Relaxed surfaces of Ag2WO4 (Pnnm)

Miller indices refer to the conventional cell with roughly a = 6.2 Å, b = 10.0 Å, c = 11.9 Å. A slab's termination, or an adsorbate's site, needn't be the most stable one. Unless it was free, the lattice is the bulk crystal's, which may come from another functional.

A (001) slab (16 Ag, 32 O and 8 W atoms), relaxed in r2SCAN:
56
Lattice="6.1689 0 0 0 10.1354 0 0 0 27.6382" pbc="T T F"
Ag 0 0 7.697
O 4.273 0.669 7.904
O 1.896 9.467 7.904
W 3.084 0 9.036
O 2.124 1.611 9.425
Ag 0.116 2.427 9.352
Ag 6.052 7.708 9.352
O 4.044 8.524 9.425
O 4.347 3.29 9.494
O 1.821 6.845 9.494
O 4.084 0.838 10.778
W 3.224 2.809 10.787
O 1.883 3.986 10.77
O 4.286 6.15 10.77
W 2.945 7.327 10.787
O 2.085 9.298 10.778
Ag 0 5.068 10.861
Ag 0 0 10.959
O 2.079 1.564 12.11
O 4.09 8.571 12.11
O 4.214 3.283 12.219
O 1.955 6.852 12.219
W 3.084 0 12.521
Ag 0.101 2.514 12.629
Ag 6.068 7.621 12.629
Ag 3.084 5.068 13.452
O 4.233 0.772 13.645
O 1.936 9.363 13.645
O 1.148 4.296 13.993
O 5.02 5.84 13.993
Ag 0 0 14.186
Ag 3.185 2.553 15.009
Ag 2.984 7.582 15.009
W 0 5.068 15.117
O 1.13 1.785 15.419
O 5.039 8.351 15.419
O 5.164 3.503 15.528
O 1.005 6.632 15.528
Ag 3.084 5.068 16.679
Ag 3.084 0 16.777
O 4.968 1.082 16.868
W 0.14 2.259 16.851
O 0.999 4.23 16.86
O 5.17 5.905 16.86
W 6.029 7.876 16.851
O 1.201 9.053 16.868
O 1.263 1.777 18.145
O 4.906 8.358 18.145
O 5.209 3.456 18.213
O 0.96 6.679 18.213
Ag 3.201 2.64 18.286
Ag 2.968 7.495 18.286
W 0 5.068 18.602
O 1.189 4.399 19.734
O 4.98 5.736 19.734
Ag 3.084 5.068 19.941

A (011) slab (32 Ag, 64 O and 16 W atoms), relaxed in r2SCAN with the first 54 atoms held:
112
Lattice="6.1689 0 0 0 15.8044 0 0 0 30.2936" pbc="T T F"
O 1.021 0.622 11.594
O 2.063 8.525 11.594
O 4.077 7.046 11.912
O 5.176 14.948 11.912
Ag 3.012 1.581 12.008
Ag 0.072 9.484 12.008
W 3.084 5.158 12.38
W 0 13.061 12.38
O 1.939 3.8 12.495
O 1.146 11.702 12.495
O 5.044 1.765 12.906
O 4.209 9.667 12.906
O 2.063 6.47 13.31
O 1.021 14.373 13.31
W 6.081 0.377 13.387
W 3.172 8.279 13.387
Ag 0 3.878 13.45
Ag 3.084 11.78 13.45
O 4.23 4.804 13.696
O 5.023 12.706 13.696
O 1.258 1.13 14.289
Ag 0.072 6.709 14.328
O 1.826 9.032 14.289
Ag 3.012 14.611 14.328
O 4.209 7.56 14.668
O 5.044 15.462 14.668
Ag 3.084 1.848 15.147
Ag 0 9.75 15.147
O 1.125 4.038 15.626
O 1.96 11.94 15.626
O 4.911 2.565 16.005
Ag 3.157 4.889 15.966
O 4.342 10.467 16.005
Ag 6.096 12.791 15.966
O 1.146 6.794 16.597
O 1.939 14.696 16.597
Ag 3.084 7.72 16.844
Ag 0 15.622 16.844
W 0.088 3.318 16.906
W 2.997 11.22 16.906
O 5.148 5.127 16.983
O 4.105 13.029 16.983
O 1.125 1.93 17.387
O 1.96 9.832 17.387
O 5.023 7.798 17.799
O 4.23 15.7 17.799
W 0 6.439 17.914
W 3.084 14.341 17.914
Ag 3.157 2.114 18.285
Ag 6.096 10.016 18.285
O 0.993 4.551 18.382
O 2.092 12.454 18.382
O 5.148 3.073 18.7
O 4.105 10.975 18.7
Ag 6.017 4.202 7.759
O 1.404 13.365 7.827
O 1.679 5.219 7.886
O 5.188 11.911 8.131
O 4.054 3.754 8.157
Ag 3.357 13.896 8.406
Ag 5.977 6.825 8.625
O 1.252 0.37 8.83
O 1.617 8.086 8.907
W 0.315 12.671 9.037
Ag 3.177 1.059 9.136
W 2.831 4.613 9.135
O 3.892 6.423 9.102
O 5.31 14.419 9.117
Ag 6.052 9.62 9.185
O 1.342 11.276 9.619
O 1.887 3.238 9.775
O 4.078 9.059 9.759
O 5.074 1.265 9.946
W 2.908 7.774 10.082
W 0.108 15.736 10.091
Ag 3.322 11.548 10.407
Ag 6.005 3.418 10.632
O 2.008 5.914 10.636
O 1.064 13.918 10.623
O 4.051 4.462 10.896
O 5.265 12.368 10.871
Ag 3.117 14.43 11.334
Ag 6.143 6.439 11.451
Ag 3.058 5.159 18.842
Ag 0.032 12.972 18.96
O 0.967 7.135 19.397
O 2.181 15.034 19.422
O 5.093 5.683 19.658
Ag 2.921 8.179 19.661
O 4.149 13.484 19.67
Ag 0.238 0.05 19.886
W 5.993 3.823 20.211
W 3.192 11.665 20.202
O 1.99 10.332 20.348
O 0.993 2.538 20.535
O 4.972 8.359 20.518
O 4.426 0.321 20.674
Ag 2.968 1.978 21.109
O 0.808 5.175 21.192
W 5.916 6.985 21.159
Ag 0.092 10.539 21.158
O 2.226 12.983 21.176
W 3.399 14.731 21.256
O 4.701 3.511 21.387
O 4.336 11.228 21.463
Ag 2.893 4.773 21.669
Ag 0.273 13.505 21.887
O 0.969 7.844 22.136
O 2.103 15.491 22.163
O 4.764 6.378 22.408
Ag 2.932 7.395 22.535
O 4.488 14.037 22.466

A (012) slab (32 Ag, 64 O and 16 W atoms), relaxed in r2SCAN with the first 56 atoms held:
112
Lattice="6.1689 0 0 0 23.6212 0 0 0 28.4104" pbc="T T F"
W 3.172 19.777 11.727
W 3.084 16.498 11.803
O 2.063 18.043 12.25
O 1.826 20.785 12.33
O 1.125 6.401 12.391
O 1.939 15.253 12.359
O 0.993 9.203 12.467
O 1.96 0.349 12.635
O 1.939 3.271 12.646
Ag 0 4.227 12.573
O 1.021 11.956 12.554
Ag 3.012 12.998 12.63
Ag 6.096 1.265 12.676
Ag 3.084 9.934 12.904
Ag 0 21.745 12.904
Ag 0.072 18.603 13.132
Ag 3.157 6.87 13.178
Ag 0 15.641 13.235
O 4.23 16.597 13.163
O 4.209 19.519 13.173
O 5.148 7.912 13.254
O 5.176 10.665 13.342
O 4.23 4.615 13.449
O 5.044 13.467 13.418
O 4.342 22.705 13.479
O 4.105 1.825 13.559
W 3.084 3.37 14.006
W 2.997 0.091 14.081
W 6.081 12.315 14.329
W 0 9.037 14.405
O 1.021 10.582 14.852
O 1.258 13.323 14.932
O 1.146 7.792 14.961
O 1.96 22.56 14.993
O 2.092 1.742 15.069
O 2.063 4.495 15.156
Ag 0.072 5.537 15.232
O 1.125 16.509 15.237
O 1.146 19.431 15.247
Ag 3.084 20.386 15.175
Ag 3.157 17.424 15.278
Ag 0 2.472 15.506
Ag 3.084 14.283 15.506
Ag 3.012 11.142 15.734
Ag 3.084 8.18 15.837
O 5.023 9.135 15.765
O 5.044 12.057 15.775
Ag 6.096 23.029 15.78
O 4.105 0.45 15.856
O 4.077 3.203 15.943
O 4.209 6.006 16.019
O 4.911 15.243 16.08
O 5.023 20.774 16.051
O 5.148 17.984 16.16
W 0 19.529 16.607
W 0.088 16.251 16.683
O 1.825 18.3 7.446
O 1.666 15.165 7.483
Ag 6.057 18.83 7.617
Ag 5.85 15.811 7.79
O 4.204 19.41 8.189
O 4.109 13.982 8.261
O 3.913 16.682 8.292
W 2.779 14.965 8.847
W 2.982 18.265 8.779
O 1.844 13.832 9.903
O 2.012 16.696 9.891
O 1.244 7.738 10.002
Ag 3.117 11.776 9.95
O 2.052 19.463 9.963
O 1.27 10.721 10.088
Ag 0.026 20.174 10.236
Ag 3.217 8.494 10.364
Ag 5.951 14.291 10.443
Ag 6.092 17.261 10.356
O 4.038 15.372 10.645
O 4.04 18.113 10.73
O 4.976 6.526 10.827
O 5.062 11.998 10.766
O 5.203 9.249 10.92
O 4.272 20.874 10.856
W 0.138 7.524 11.365
W 0.073 10.8 11.363
W 3.148 1.636 16.986
W 3.142 4.903 16.973
Ag 0.07 7.35 17.25
O 2.086 3.181 17.488
Ag 2.912 21.712 17.487
O 1.851 5.981 17.595
O 1.157 15.189 17.632
O 1.963 0.444 17.653
O 0.936 17.977 17.725
O 0.884 20.743 17.822
Ag 0.059 3.832 18.008
Ag 3.023 18.728 17.965
Ag 3.129 15.818 18.08
Ag 0.007 0.796 18.271
O 4.284 1.68 18.35
O 4.27 4.66 18.326
O 5.113 16.615 18.479
O 5.068 19.398 18.55
O 4.873 22.284 18.606
W 6.025 17.807 19.631
W 5.912 21.108 19.561
Ag 3.022 22.908 19.922
O 0.817 19.421 20.144
O 0.984 22.191 20.244
O 1.062 16.69 20.289
Ag 2.837 19.987 20.595
Ag 2.973 17.092 20.763
O 4.745 20.865 20.892
O 4.852 17.813 20.962
